Relaxed point defects in Ca2Na8Zr26N39 (P1)

Each is one defect in a periodic cell, named by the atoms that it adds and removes. Nearby atoms may have rearranged, and its site needn't be the most stable one. Unless it was free, the lattice is the bulk crystal's, which may come from another functional.

One interstitial H atom (Ca2HN39Na8Zr26), relaxed in r2SCAN with the lattice free:
76
Lattice="0.0212 0.0068 -8.3563 5.9323 -10.2258 -8.363 -5.9165 -10.2357 0.0231" pbc="T T T"
N 1.83 -13.13 -14.981
N 4.083 -10.759 -14.912
N 0.468 -18.62 -14.807
Zr 0.915 -16.806 -13.955
Zr 3.217 -14.402 -13.957
Zr 2.298 -11.272 -13.966
Zr 4.578 -8.908 -13.991
N -0.899 -17.292 -12.51
N 1.39 -14.899 -12.533
N -1.785 -14.13 -12.519
N 3.654 -12.585 -12.527
N 0.472 -11.803 -12.494
N 2.749 -9.443 -12.498
Zr -0.458 -15.479 -11.129
Zr 1.83 -13.122 -11.091
Zr -1.343 -12.315 -11.07
Zr 4.124 -10.802 -11.132
Zr 0.964 -9.956 -11.074
Zr 3.193 -7.54 -11.134
Zr 0.04 -6.804 -11.127
Zr 2.284 -4.423 -11.115
Zr 0.568 -18.591 -11.024
N 0.964 -16.728 -10.181
N -2.284 -15.968 -10.168
N 3.183 -14.444 -10.082
N 0.044 -13.671 -10.061
N -3.163 -12.802 -10.06
N 2.312 -11.271 -10.117
N -0.908 -10.482 -10.057
N 4.578 -8.905 -10.102
N 1.406 -8.11 -10.129
N 0.484 -4.963 -10.139
H 4.942 -8.802 -9.149
Ca 1.337 -15.15 -8.358
Na 3.724 -12.503 -8.366
Na -0.459 -8.591 -8.365
Na 1.924 -6.317 -8.377
Na -1.334 -5.555 -8.378
Na 0.872 -3.118 -8.376
Na -1.837 -14.23 -8.35
Na 0.486 -11.782 -8.334
Ca -2.866 -10.864 -8.34
Na 2.786 -9.419 -8.335
N -0.416 -15.439 -6.582
N -1.384 -12.301 -6.615
N -4.494 -11.545 -6.573
N 0.916 -9.974 -6.572
N -2.268 -9.226 -6.574
N 3.153 -7.616 -6.561
N -0.016 -6.822 -6.601
N -3.203 -5.984 -6.582
N 2.288 -4.468 -6.606
N -0.895 -3.652 -6.6
Zr -1.841 -7.341 -5.675
Zr -0.429 -1.809 -5.666
Zr -2.263 -16.026 -5.65
Zr 0.004 -13.631 -5.591
Zr -3.162 -12.863 -5.58
Zr -0.904 -10.493 -5.572
Zr -4.119 -9.683 -5.586
Zr 1.354 -8.137 -5.611
Zr 0.465 -4.974 -5.634
N -0.449 -8.663 -4.181
N -3.633 -7.864 -4.159
N 1.831 -6.286 -4.191
N -1.362 -5.494 -4.206
N 0.924 -3.151 -4.197
N 0.008 -0.011 -4.167
N -2.691 -11.046 -4.15
Zr -4.571 -11.532 -2.764
Zr -2.234 -9.156 -2.764
Zr -3.147 -6.04 -2.774
Zr -0.912 -3.682 -2.755
N -4.036 -9.729 -1.813
N -1.764 -7.324 -1.829
N -0.465 -1.867 -1.827
